Relaxed structures from a DFT study of Al on N's site in a stack of amorphous HfO2 between TiN(001) electrodes with 5.2 more O per nm²

They can include metastable forms and reference structures, such as a clean host or a free molecule. Learned potentials proposed many of the starting structures, and made any amorphous part.

A periodic cell (AlHf53N64O118Ti65), relaxed in r2SCAN:
301
Lattice="10.79 0 0 0 10.79 0 0.7237 -0.3621 28.615" pbc="T T T"
Ti 10.028 3.144 0.043
N 2.045 10.227 -0.002
Ti 4.288 10.686 0.019
N 3.836 1.925 0.113
N 9.621 5.224 0.062
N 2.946 6.086 0.078
N 7.151 6.895 0.112
N 0.459 7.726 0.146
Ti 2.446 8.166 0.052
N 4.71 8.587 0.142
N 8.8 9.38 0.11
N 6.292 0.27 0.191
N 10.414 1.103 0.208
N 7.929 2.741 0.21
N 1.303 3.558 0.175
N 5.488 4.417 0.177
N 2.542 8.162 2.135
N 4.205 10.642 2.15
Ti 6.334 0.295 2.218
N 8.36 0.67 2.195
Ti 10.389 1.047 2.215
N 1.719 1.502 2.159
Ti 3.845 1.931 2.208
N 5.877 2.331 2.201
Ti 7.908 2.744 2.218
N 10.013 3.164 2.176
Ti 1.32 3.557 2.23
N 3.388 3.996 2.158
Ti 5.475 4.394 2.218
N 7.544 4.827 2.181
Ti 9.599 5.26 2.224
N 0.887 5.654 2.167
Ti 2.965 6.069 2.198
N 5.051 6.495 2.166
Ti 7.145 6.892 2.219
N 9.188 7.316 2.167
Ti 0.431 7.767 2.188
Ti 4.655 8.575 2.184
N 6.723 8.982 2.178
Ti 8.81 9.392 2.193
N 10.836 9.811 2.21
Ti 2.063 10.233 2.175
N 6.285 0.261 4.315
Ti 8.357 0.681 4.344
N 10.427 1.092 4.319
Ti 1.719 1.499 4.292
N 3.793 1.919 4.305
N 7.94 2.746 4.328
Ti 10.015 3.159 4.294
N 1.295 3.581 4.296
Ti 3.37 3.995 4.298
N 5.454 4.407 4.327
Ti 7.536 4.817 4.341
N 9.601 5.245 4.29
Ti 0.872 5.661 4.303
N 2.959 6.077 4.273
Ti 5.043 6.503 4.315
N 7.117 6.907 4.295
Ti 9.184 7.327 4.331
N 0.465 7.742 4.293
Ti 2.55 8.162 4.275
N 4.625 8.574 4.276
Ti 6.699 8.993 4.335
N 8.772 9.4 4.311
N 2.127 10.227 4.278
Ti 4.206 10.635 4.264
Ti 5.869 2.319 4.364
Ti 10.831 9.821 4.355
Ti 1.273 3.555 6.348
Ti 2.928 6.076 6.348
Ti 6.277 0.258 6.404
Ti 10.422 1.087 6.412
Ti 3.788 1.879 6.417
Ti 7.96 2.721 6.43
N 10.009 3.169 6.442
N 3.36 3.987 6.448
Ti 5.437 4.382 6.375
Ti 9.604 5.242 6.365
N 0.872 5.669 6.423
N 5.03 6.492 6.418
Ti 7.128 6.921 6.385
Ti 0.465 7.78 6.389
N 2.539 8.164 6.421
Ti 4.599 8.611 6.351
Ti 8.767 9.421 6.423
Ti 2.134 10.254 6.388
N 4.206 10.64 6.41
N 8.354 0.673 6.48
N 1.707 1.512 6.454
N 5.862 2.327 6.502
N 7.521 4.818 6.475
N 9.188 7.335 6.469
N 6.688 8.98 6.488
N 10.847 9.826 6.483
N 3.768 1.908 8.44
N 2.933 6.06 8.383
Ti 4.998 6.614 8.437
N 7.11 6.874 8.45
N 10.458 1.108 8.51
N 7.916 2.747 8.489
N 1.253 3.583 8.476
Ti 3.134 3.985 8.547
Ti 7.669 4.856 8.531
N 9.581 5.271 8.477
N 0.497 7.79 8.525
Ti 2.571 8.151 8.547
N 4.596 8.575 8.489
N 2.153 10.251 8.469
N 6.278 0.226 8.565
Ti 5.91 2.132 8.624
Ti 0.878 5.709 8.583
Ti 9.15 7.369 8.603
N 8.759 9.394 8.554
Ti 10.879 9.853 8.635
Ti 1.713 1.503 8.705
Ti 6.652 8.948 8.664
Ti 8.404 0.673 8.805
Ti 10.021 3.158 8.803
Ti 4.159 10.67 8.945
Al 5.28 4.362 10.09
O 4.911 6.099 10.299
O 3.544 3.908 10.401
O 7.074 4.739 10.427
O 5.598 2.592 10.463
O 9.93 3.469 10.54
O 0.857 5.886 10.453
O 9.374 7.327 10.546
O 2.697 8.047 10.479
O 0.309 9.847 10.538
O 8.585 0.785 10.557
O 1.916 1.587 10.633
O 6.333 8.434 10.62
O 4.143 0.233 10.668
Hf 0.715 7.926 11.258
Hf 10.062 5.235 11.55
Hf 4.437 7.648 11.491
Hf 3.775 2.169 11.6
Hf 7.935 8.24 11.836
Hf 1.244 0.225 12.028
Hf 6.977 4.534 12.395
O 7.381 10.165 12.401
Hf 8.629 0.975 12.516
O 8.343 6.113 12.561
O 1.7 9.128 12.644
O 7.596 2.645 12.672
O 11.013 6.623 12.735
O 9.699 8.826 12.674
O 10.584 1.173 12.927
O 2.583 3.538 12.904
O 5.622 6.091 12.89
O 3.143 6.803 12.896
O 5.134 3.578 13.002
O 4.694 8.901 13.047
O 2.781 0.972 13.089
O 10.273 4.128 13.145
O 5.201 0.946 13.813
Hf 3.678 5.082 13.753
O 7.272 8.079 13.811
Hf 6.229 9.954 14.106
Hf 0.978 3.377 14.157
Hf 9.761 7.458 14.155
Hf 2.94 8.563 14.26
O 7.708 0.848 14.506
Hf 6.379 2.476 14.509
O 7.275 4.422 14.537
Hf 6.6 6.373 14.744
O 1.898 4.979 14.943
O 0.826 7.8 14.95
Hf 3.46 0.877 15.155
O 1.981 10.13 15.186
O 4.488 9.74 15.329
O 4.873 5.383 15.37
O 8.571 6.304 15.472
O 1.872 2.097 15.559
O 9.332 8.772 15.628
O 10.202 0.617 15.841
O 10.333 3.303 15.775
O 3.247 7.267 15.755
O 4.849 2.428 15.897
O 6.939 9.87 16.1
Hf 8.826 4.427 16.322
Hf 11.117 9.544 16.266
O 7.487 2.668 16.355
O 6.24 7.402 16.434
Hf 1.448 6.498 16.525
Hf 8.325 0.676 16.56
Hf 0.497 1.957 17.11
O 10.536 5.521 17.124
O 3.637 0.413 17.2
Hf 4.556 6.422 17.262
Hf 7.988 8.279 17.29
Hf 5.172 9.831 17.364
O 0.74 8.048 17.536
Hf 5.754 2.77 17.732
O 0.901 0.035 17.824
O 9.101 9.943 17.78
O 6.51 0.803 17.896
O 5.856 4.782 17.863
O 2.735 5.805 17.94
O 4.187 8.268 18.049
O 9.478 1.684 18.113
O 8.532 4.263 18.263
O 8.232 6.64 18.363
O 1.78 2.212 18.64
O 6.652 9.006 18.644
Hf 2.703 0.417 19.043
Hf 10.024 5.811 19.081
O 4.568 2.096 19.213
Hf 10.177 10.521 19.45
O 10.759 3.931 19.463
O 4.928 6.392 19.471
O 4.605 10.304 19.487
O 6.907 2.839 19.597
Hf 6.9 5.462 19.651
Hf 8.959 2.844 19.849
O 9.661 8.472 19.852
Hf 6.352 0.64 19.992
O 0.91 6.552 20.02
O 1.36 9.919 20.006
Hf 2.902 6.093 20.084
O 2.962 4.094 20.151
O 8.376 0.649 20.323
Hf 5.223 8.354 20.259
O 10.635 1.522 20.499
O 8.708 5.031 20.603
O 7.134 7.272 20.603
Hf 1.327 2.944 20.695
O 3.046 8.016 20.817
O 2.731 1.333 20.869
Hf 4.464 3.016 21.045
Hf 0.78 8.328 21.11
O 6.441 9.736 21.284
O 5.692 4.604 21.355
Hf 8.483 8.521 21.582
O 10.205 9.916 21.611
O 5.594 1.44 21.722
O 8.928 2.878 21.954
O 0.593 4.322 22.049
O 9.849 7.156 22.091
O 2.996 5.893 22.163
O 5.206 7.402 22.154
Hf 9.591 0.971 22.38
O 3.896 9.986 22.409
O 2.985 2.999 22.538
Hf 9.432 4.992 22.663
Hf 2.728 0.79 22.882
O 8.149 10.322 22.948
O 0.72 1.436 22.984
O 1.398 8.352 23.038
Hf 3.474 7.858 23.092
Hf 5.824 -0.155 23.154
Hf 5.852 5.602 23.178
O 7.719 5.954 23.188
Hf 1.99 4.741 23.498
O 4.24 1.179 24.177
O 10.865 5.747 24.182
O 6.402 3.768 24.265
O 6.837 1.12 24.405
O 9.286 3.875 24.406
O 3.933 4.515 24.399
O 6.555 9.202 24.442
O 9.45 1.179 24.526
O 1.846 -0.043 24.565
O 2.393 6.61 24.619
O 4.939 6.814 24.567
O 9.633 8.832 24.586
O 3.995 9.094 24.691
Hf 11.194 7.719 24.789
O 1.213 3.362 24.855
Hf 4.855 2.838 25.124
Hf 8.294 10.174 25.128
Hf 11.398 1.475 25.224
Hf 7.915 2.623 25.257
Hf 10.462 4.627 25.959
Hf 5.553 8.285 25.952
Hf 3.649 5.789 26.081
Hf 2.918 9.932 26.122
O 1.193 8.836 26.364
O 6.217 2.53 26.573
O 10.132 6.681 26.551
O 10.2 -0.21 26.732
O 8.061 0.983 26.727
O 2.231 1.066 26.725
O 8.444 4.235 26.713
O 1.65 5.258 26.739
O 7.477 8.826 26.716
O 10.588 2.68 26.783
O 3.996 3.788 26.757
O 5.657 6.261 26.785
O 3.558 7.814 26.803
O 4.911 10.163 26.777
Ti 11.309 9.562 28.053
Ti 9.088 0.399 28.216
Ti 6.676 1.918 28.255
Ti 9.951 6.893 28.367
Ti 8.235 4.445 28.503
Ti 7.48 8.63 28.545
Ti 2.406 1.169 28.575
Ti 4.131 3.593 28.607
Ti 1.627 5.254 28.578
Ti 5.839 6.135 28.589

A periodic cell (AlHf53N64O118Ti65), relaxed in r2SCAN:
301
Lattice="10.79 0 0 0 10.79 0 0.7237 -0.3621 28.615" pbc="T T T"
Ti 10.08 3.157 0.047
N 2.096 10.239 0.002
Ti 4.338 10.698 0.02
N 3.889 1.938 0.118
N 9.67 5.237 0.066
N 2.995 6.099 0.086
N 7.199 6.909 0.116
N 0.509 7.74 0.148
Ti 2.493 8.184 0.055
N 4.757 8.6 0.146
N 8.851 9.398 0.108
N 6.342 0.284 0.197
N 10.465 1.115 0.211
N 7.978 2.752 0.218
N 1.353 3.571 0.175
N 5.538 4.429 0.183
N 2.597 8.175 2.141
Ti 6.386 0.311 2.223
N 8.414 0.685 2.203
Ti 10.443 1.059 2.219
N 1.774 1.514 2.158
Ti 3.903 1.944 2.215
N 5.932 2.346 2.216
Ti 7.962 2.759 2.224
N 10.066 3.177 2.176
Ti 1.373 3.568 2.231
N 3.444 4.01 2.162
Ti 5.533 4.408 2.225
N 7.597 4.841 2.183
Ti 9.649 5.275 2.226
N 0.941 5.668 2.168
Ti 3.021 6.085 2.202
N 5.106 6.51 2.174
Ti 7.2 6.906 2.225
N 9.242 7.331 2.168
Ti 0.488 7.78 2.194
Ti 4.707 8.589 2.19
N 6.776 8.998 2.183
Ti 8.864 9.405 2.199
N 0.101 9.824 2.215
Ti 2.118 10.248 2.182
N 4.26 10.655 2.156
N 6.344 0.278 4.329
N 10.484 1.104 4.322
Ti 1.781 1.508 4.288
N 3.852 1.931 4.307
N 7.999 2.763 4.338
Ti 10.073 3.169 4.292
N 1.351 3.593 4.287
Ti 3.425 4.01 4.309
N 5.513 4.423 4.338
Ti 7.596 4.838 4.34
N 9.661 5.26 4.293
Ti 0.934 5.677 4.303
N 3.017 6.092 4.279
Ti 5.103 6.518 4.332
N 7.177 6.924 4.304
Ti 9.244 7.347 4.337
N 0.525 7.756 4.302
Ti 2.606 8.173 4.285
N 4.684 8.591 4.286
Ti 6.76 9.013 4.337
N 8.829 9.416 4.317
N 2.188 10.239 4.29
Ti 4.271 10.651 4.274
Ti 8.411 0.689 4.351
Ti 5.929 2.336 4.386
Ti 10.886 9.835 4.361
Ti 1.301 3.558 6.323
Ti 6.34 0.29 6.432
Ti 10.486 1.092 6.414
N 1.766 1.518 6.444
Ti 3.845 1.882 6.411
Ti 8.031 2.751 6.441
N 10.063 3.179 6.431
N 3.414 3.998 6.427
Ti 5.536 4.406 6.384
Ti 9.649 5.258 6.372
N 0.935 5.683 6.419
Ti 2.993 6.098 6.361
N 5.097 6.507 6.434
Ti 7.194 6.933 6.395
Ti 0.532 7.792 6.398
N 2.607 8.176 6.439
Ti 4.667 8.635 6.37
Ti 8.822 9.439 6.43
Ti 2.203 10.262 6.406
N 4.272 10.66 6.422
N 8.414 0.694 6.489
N 5.93 2.354 6.543
N 7.589 4.839 6.486
N 9.253 7.356 6.475
N 6.751 9.002 6.496
N 10.911 9.836 6.49
N 3.834 1.943 8.448
N 1.28 3.571 8.435
Ti 3.127 3.946 8.443
N 3.012 6.056 8.418
Ti 5.098 6.617 8.429
N 10.515 1.101 8.514
N 7.991 2.779 8.515
N 9.675 5.29 8.466
N 7.189 6.897 8.466
N 0.565 7.8 8.537
N 4.666 8.594 8.487
N 2.229 10.264 8.496
N 6.342 0.288 8.595
Ti 6.02 2.236 8.629
Ti 7.801 4.893 8.647
Ti 0.934 5.724 8.612
Ti 9.21 7.416 8.615
Ti 2.666 8.158 8.578
N 8.812 9.421 8.556
Ti 10.941 9.862 8.642
Ti 6.695 8.968 8.714
Ti 8.462 0.68 8.841
Ti 1.76 1.491 8.764
Ti 10.11 3.142 8.812
Ti 4.252 -0.007 9.003
Al 4.984 4.39 9.967
O 3.406 3.811 10.408
O 0.822 5.864 10.446
O 5.197 6.039 10.356
O 10.181 3.416 10.524
O 2.757 7.999 10.5
O 0.304 9.817 10.543
O 8.653 0.788 10.598
O 1.882 1.513 10.649
O 5.869 3.047 10.587
O 7.898 4.877 10.576
O 9.39 7.39 10.556
O 6.344 8.465 10.613
O 4.298 0.474 10.699
Hf 0.739 7.88 11.239
Hf 9.876 5.239 11.447
Hf 4.458 7.545 11.579
Hf 3.739 2.23 11.799
Hf 7.923 8.279 11.88
Hf 1.141 0.225 12.047
Hf 6.809 4.46 12.215
O 7.31 10.218 12.407
Hf 8.57 0.994 12.563
O 7.478 2.602 12.64
O 1.65 9.13 12.64
O 8.245 6.277 12.694
O 10.922 6.618 12.675
O 9.631 8.892 12.772
O 2.451 3.556 12.938
O 5.513 6.082 12.863
O 3.035 6.773 12.874
O 10.557 1.299 12.988
O 4.968 3.562 13.041
O 4.588 8.923 12.997
O 2.675 0.969 13.104
O 10.098 4.177 13.104
O 5.082 0.996 13.768
O 7.096 8.151 13.817
Hf 3.487 5.11 13.892
Hf 0.758 3.291 14.063
Hf 9.717 7.39 14.128
Hf 6.14 9.989 14.096
Hf 2.856 8.552 14.244
O 7.215 4.395 14.329
O 7.599 0.879 14.535
Hf 6.279 2.529 14.507
Hf 6.583 6.334 14.637
O 0.787 7.761 14.945
O 1.704 4.913 14.96
Hf 3.373 0.874 15.173
O 1.902 10.096 15.203
O 4.404 9.733 15.3
O 4.903 5.272 15.368
O 1.775 2.078 15.522
O 8.514 6.246 15.477
O 3.213 7.072 15.588
O 9.265 8.697 15.636
O 10.221 3.241 15.737
O 10.114 0.564 15.836
O 4.774 2.389 15.926
O 6.857 9.872 16.095
O 7.4 2.723 16.349
Hf 8.78 4.415 16.349
Hf 11.034 9.491 16.272
O 6.21 7.339 16.376
Hf 1.392 6.434 16.512
Hf 8.241 0.679 16.573
Hf 0.436 1.918 17.078
O 10.5 5.448 17.139
O 3.56 0.398 17.201
Hf 4.539 6.388 17.203
Hf 7.907 8.249 17.237
Hf 5.092 9.808 17.355
O 0.655 7.979 17.53
Hf 5.698 2.765 17.74
O 0.824 0.007 17.821
O 9.012 9.923 17.786
O 6.475 0.809 17.909
O 5.799 4.767 17.904
O 2.709 5.787 17.916
O 4.058 8.244 17.872
O 9.411 1.698 18.095
O 8.465 4.276 18.294
O 8.209 6.656 18.364
O 1.718 2.201 18.613
O 6.549 8.949 18.616
Hf 2.647 0.41 19.045
Hf 9.993 5.836 19.088
O 4.522 2.068 19.222
O 4.907 6.447 19.44
Hf 10.119 10.501 19.446
O 10.711 3.941 19.476
O 4.553 10.273 19.474
O 6.851 2.831 19.63
Hf 6.876 5.48 19.652
Hf 8.915 2.844 19.853
O 9.646 8.449 19.873
Hf 6.304 0.642 20.001
O 0.897 6.551 20.024
O 1.321 9.907 19.996
O 2.94 4.098 20.144
Hf 2.891 6.102 20.06
O 8.334 0.651 20.317
Hf 5.21 8.362 20.293
O 10.599 1.516 20.486
O 8.685 5.052 20.615
O 7.122 7.285 20.619
Hf 1.29 2.953 20.662
O 3.037 8.019 20.81
O 2.679 1.34 20.861
Hf 4.452 3.029 21.037
Hf 0.764 8.325 21.115
O 5.669 4.631 21.349
O 6.421 9.75 21.297
Hf 8.472 8.513 21.611
O 10.18 9.917 21.61
O 5.543 1.436 21.738
O 8.913 2.884 21.959
O 0.592 4.315 22.054
O 9.85 7.156 22.111
O 2.988 5.901 22.152
O 5.2 7.413 22.169
Hf 9.584 0.978 22.379
O 3.872 9.993 22.402
O 3.006 2.999 22.547
Hf 9.436 5.002 22.665
Hf 2.722 0.809 22.875
O 0.712 1.427 22.989
O 1.395 8.36 23.042
O 8.145 10.334 22.957
Hf 3.466 7.866 23.096
Hf 5.799 -0.158 23.185
Hf 5.853 5.604 23.185
O 7.72 5.966 23.196
Hf 2.001 4.741 23.492
O 4.233 1.172 24.198
O 10.888 5.753 24.184
O 6.413 3.774 24.257
O 6.823 1.129 24.419
O 9.298 3.891 24.41
O 3.947 4.521 24.398
O 6.586 9.195 24.442
O 9.449 1.195 24.528
O 1.859 -0.039 24.567
O 2.413 6.626 24.621
O 4.957 6.818 24.578
O 9.654 8.848 24.595
O 4.046 9.117 24.677
Hf 11.211 7.725 24.802
O 1.223 3.359 24.852
Hf 4.872 2.837 25.122
Hf 8.308 10.184 25.127
Hf 11.405 1.466 25.232
Hf 7.927 2.636 25.253
Hf 10.492 4.629 25.959
Hf 5.589 8.29 25.96
Hf 3.678 5.799 26.079
Hf 2.958 9.95 26.112
O 1.231 8.853 26.368
O 6.241 2.546 26.573
O 10.171 6.69 26.554
O 10.246 -0.173 26.726
O 8.086 1.004 26.736
O 2.273 1.074 26.726
O 8.479 4.235 26.721
O 1.688 5.266 26.74
O 7.512 8.84 26.72
O 10.627 2.689 26.792
O 4.032 3.802 26.759
O 5.696 6.27 26.788
O 3.595 7.829 26.8
O 4.952 10.174 26.778
Ti 11.361 9.578 28.057
Ti 9.138 0.416 28.217
Ti 6.727 1.928 28.246
Ti 10.001 6.907 28.373
Ti 8.284 4.457 28.513
Ti 2.456 1.181 28.578
Ti 4.184 3.604 28.606
Ti 1.676 5.264 28.581
Ti 5.888 6.148 28.589
Ti 7.53 8.644 28.551

A periodic cell (AlHf53N64O118Ti65), relaxed in r2SCAN:
301
Lattice="10.79 0 0 0 10.79 0 0.7237 -0.3621 28.615" pbc="T T T"
Ti 3.483 3.965 0.021
N 2.12 10.233 0.017
Ti 4.361 10.686 0.03
N 3.916 1.923 0.113
Ti 10.114 3.148 0.066
N 9.703 5.225 0.079
N 3.017 6.092 0.084
N 7.232 6.895 0.123
Ti 2.527 8.157 0.067
N 8.884 9.395 0.112
N 6.371 0.27 0.203
N 10.498 1.104 0.229
N 8.01 2.736 0.235
N 1.38 3.557 0.191
N 5.572 4.417 0.176
N 0.542 7.719 0.163
N 4.787 8.582 0.151
Ti 6.422 0.292 2.229
N 8.452 0.674 2.225
Ti 10.488 1.057 2.246
N 1.81 1.506 2.197
Ti 3.927 1.933 2.204
N 5.965 2.331 2.226
Ti 7.999 2.739 2.239
N 10.107 3.165 2.214
Ti 1.417 3.559 2.23
N 3.475 3.998 2.157
Ti 5.557 4.395 2.222
N 7.638 4.828 2.201
N 0.977 5.652 2.201
Ti 3.038 6.066 2.206
N 5.139 6.496 2.179
Ti 7.244 6.9 2.236
N 9.28 7.318 2.185
Ti 0.518 7.766 2.209
N 2.631 8.162 2.16
Ti 4.747 8.571 2.195
N 6.813 8.984 2.193
Ti 8.902 9.398 2.217
N 0.138 9.811 2.243
Ti 2.153 10.231 2.187
N 4.293 10.64 2.165
Ti 9.705 5.259 2.253
N 6.38 0.266 4.33
N 3.891 1.922 4.324
N 8.042 2.751 4.347
Ti 10.125 3.17 4.338
Ti 3.466 3.991 4.262
N 5.553 4.412 4.324
N 9.707 5.247 4.33
N 3.065 6.073 4.307
Ti 5.137 6.493 4.337
N 7.22 6.907 4.309
N 0.571 7.74 4.334
Ti 2.651 8.16 4.302
N 4.721 8.574 4.292
N 8.874 9.401 4.331
N 2.225 10.23 4.309
Ti 4.283 10.641 4.274
Ti 8.466 0.69 4.368
N 10.528 1.095 4.351
Ti 1.813 1.508 4.35
Ti 5.968 2.333 4.392
N 1.401 3.583 4.357
Ti 7.638 4.818 4.354
Ti 0.987 5.654 4.355
Ti 9.293 7.319 4.353
Ti 6.785 8.99 4.359
Ti 0.162 9.822 4.39
Ti 6.367 0.253 6.422
Ti 10.513 1.088 6.441
Ti 8.035 2.733 6.439
N 3.482 3.989 6.379
Ti 5.505 4.399 6.388
Ti 9.709 5.245 6.417
Ti 3.065 6.018 6.422
N 5.149 6.504 6.438
Ti 7.249 6.916 6.398
Ti 4.703 8.616 6.376
Ti 8.864 9.423 6.443
Ti 2.267 10.263 6.441
N 4.31 10.644 6.401
N 8.449 0.681 6.501
N 1.819 1.511 6.494
Ti 3.896 1.945 6.485
N 5.965 2.337 6.5
N 10.122 3.171 6.506
Ti 1.469 3.582 6.541
N 7.628 4.828 6.489
N 0.999 5.666 6.463
N 9.305 7.334 6.498
Ti 0.583 7.753 6.454
N 2.653 8.156 6.454
N 6.792 8.985 6.504
N 0.172 9.817 6.508
N 3.102 6.01 8.448
Ti 5.176 6.623 8.437
N 10.536 1.101 8.521
N 3.9 1.82 8.459
Ti 5.991 2.213 8.541
N 8.009 2.763 8.534
N 9.684 5.266 8.495
Ti 1.081 5.649 8.548
N 7.227 6.884 8.481
N 4.71 8.593 8.493
N 2.284 10.243 8.527
N 6.361 0.266 8.598
Ti 1.842 1.511 8.609
N 1.332 3.565 8.621
Ti 7.775 4.875 8.628
Ti 9.251 7.368 8.63
N 0.63 7.753 8.609
Ti 2.723 8.183 8.575
Ti 6.75 8.973 8.62
N 8.853 9.405 8.572
Ti 10.963 9.84 8.622
Ti 10.033 3.116 8.672
Ti 8.492 0.68 8.833
Ti 4.28 -0.055 9.056
Al 4.207 4.353 9.332
O 5.582 3.231 10.131
O 5.031 5.752 10.248
O 2.801 7.954 10.496
O 0.311 9.773 10.531
O 8.683 0.828 10.608
O 10.245 3.431 10.575
Ti 1.363 3.659 10.621
O 3.238 3.67 10.61
O 7.835 4.923 10.615
O 0.874 5.619 10.555
O 9.429 7.392 10.573
O 6.306 8.356 10.642
O 4.239 0.446 10.782
O 1.693 1.578 10.777
Hf 0.816 7.833 11.176
Hf 9.682 5.343 11.548
Hf 4.54 7.528 11.528
Hf 6.183 4.416 11.62
Hf 7.93 8.431 11.879
Hf 3.62 1.99 11.974
Hf 0.853 0.174 12.1
O 7.19 10.364 12.338
Hf 8.342 1.214 12.511
O 7.11 2.771 12.489
O 1.596 9.123 12.623
O 2.004 3.585 12.744
O 5.635 6.129 12.654
O 10.911 6.679 12.652
O 8.328 6.531 12.781
O 3.03 6.738 12.824
O 9.618 9.095 12.782
O 4.495 8.924 12.947
O 10.339 1.398 13.032
O 4.661 3.626 13.021
O 9.897 4.224 13.149
O 2.405 0.931 13.191
O 4.866 1.12 13.65
O 6.993 8.284 13.746
Hf 3.237 5.127 13.925
Hf 6.02 10.069 14.031
Hf 0.49 3.225 14.103
Hf 9.708 7.528 14.104
Hf 2.792 8.553 14.213
O 7.414 1.04 14.475
Hf 6.136 2.726 14.491
Hf 6.627 6.327 14.465
O 7.294 4.418 14.59
O 1.52 4.864 14.973
O 0.753 7.79 14.962
Hf 3.232 0.897 15.219
O 4.864 5.252 15.172
O 4.313 9.794 15.234
O 1.824 10.085 15.22
O 8.505 6.428 15.501
O 3.113 6.94 15.456
O 1.64 2.108 15.562
O 9.208 8.848 15.572
O 10.044 3.273 15.798
O 10.031 0.63 15.863
O 4.665 2.402 15.914
O 6.765 9.912 16.02
O 6.144 7.303 16.218
Hf 8.617 4.501 16.35
Hf 10.963 9.543 16.298
O 7.279 2.704 16.406
Hf 8.139 0.704 16.549
Hf 1.288 6.442 16.528
Hf 4.489 6.363 17.066
Hf 7.836 8.213 17.101
O 3.479 0.392 17.203
Hf 11.098 1.987 17.152
O 10.413 5.469 17.159
Hf 5.019 9.786 17.316
O 0.563 8.001 17.529
O 3.939 8.212 17.64
Hf 5.614 2.733 17.736
O 0.725 0.055 17.845
O 5.707 4.745 17.84
O 8.905 9.902 17.781
O 6.399 0.776 17.921
O 2.661 5.778 17.864
O 9.29 1.682 18.121
O 8.346 4.289 18.319
O 8.136 6.661 18.304
O 6.44 8.845 18.512
O 1.682 2.211 18.615
Hf 2.582 0.399 19.055
Hf 9.909 5.858 19.097
O 4.456 2.007 19.244
O 10.629 3.916 19.433
O 4.859 6.47 19.364
O 4.489 10.206 19.441
Hf 10.024 10.475 19.436
Hf 6.811 5.469 19.603
O 6.746 2.836 19.651
Hf 8.826 2.843 19.863
O 9.605 8.387 19.872
Hf 6.223 0.63 20.011
Hf 2.862 6.091 20.012
O 0.863 6.53 19.991
O 1.257 9.879 19.97
O 2.903 4.088 20.134
O 8.255 0.657 20.33
Hf 5.19 8.337 20.291
O 10.536 1.502 20.474
Hf 1.23 2.95 20.626
O 8.62 5.05 20.616
O 7.083 7.271 20.595
O 3.012 8.001 20.778
O 2.595 1.326 20.865
Hf 4.417 3.026 21.033
Hf 0.726 8.301 21.094
O 5.612 4.648 21.328
O 6.376 9.738 21.287
Hf 8.436 8.469 21.62
O 10.116 9.891 21.579
O 5.469 1.412 21.757
O 8.868 2.876 21.967
O 11.344 4.3 22.038
O 2.936 5.9 22.129
O 9.828 7.127 22.108
O 5.167 7.399 22.164
Hf 9.545 0.961 22.37
O 3.816 9.982 22.395
O 2.989 2.988 22.55
Hf 9.406 4.991 22.664
Hf 2.688 0.809 22.875
O 0.672 1.386 22.994
O 1.364 8.346 23.026
O 8.121 10.309 22.956
Hf 3.43 7.856 23.083
Hf 5.745 -0.19 23.21
Hf 5.828 5.591 23.179
O 7.691 5.974 23.187
Hf 1.979 4.73 23.477
O 4.201 1.151 24.219
O 6.39 3.758 24.246
O 10.88 5.741 24.181
O 6.796 1.099 24.422
O 9.273 3.893 24.413
O 3.923 4.511 24.391
O 6.59 9.161 24.435
O 9.421 1.189 24.526
O 1.847 -0.056 24.576
O 2.404 6.627 24.617
O 4.949 6.802 24.579
O 9.658 8.847 24.604
O 4.072 9.119 24.657
O 1.194 3.337 24.837
Hf 11.209 7.712 24.811
Hf 4.847 2.826 25.128
Hf 8.293 10.171 25.116
Hf 11.381 1.435 25.241
Hf 7.905 2.624 25.242
Hf 10.495 4.605 25.957
Hf 5.599 8.27 25.963
Hf 3.683 5.786 26.076
Hf 2.979 9.94 26.104
O 1.245 8.843 26.373
O 6.237 2.532 26.567
O 10.188 6.672 26.563
O 10.28 -0.151 26.725
O 8.093 1.002 26.742
O 2.296 1.06 26.731
O 8.496 4.201 26.736
O 1.698 5.249 26.741
O 7.526 8.829 26.72
O 10.658 2.677 26.813
O 4.046 3.802 26.76
O 5.712 6.258 26.788
O 3.608 7.824 26.798
O 4.97 10.153 26.78
Ti 11.383 9.579 28.055
Ti 9.161 0.419 28.218
Ti 6.745 1.917 28.236
Ti 10.031 6.887 28.387
Ti 8.314 4.438 28.529
Ti 7.56 8.634 28.549
Ti 2.481 1.162 28.573
Ti 1.695 5.26 28.58
Ti 5.924 6.136 28.586
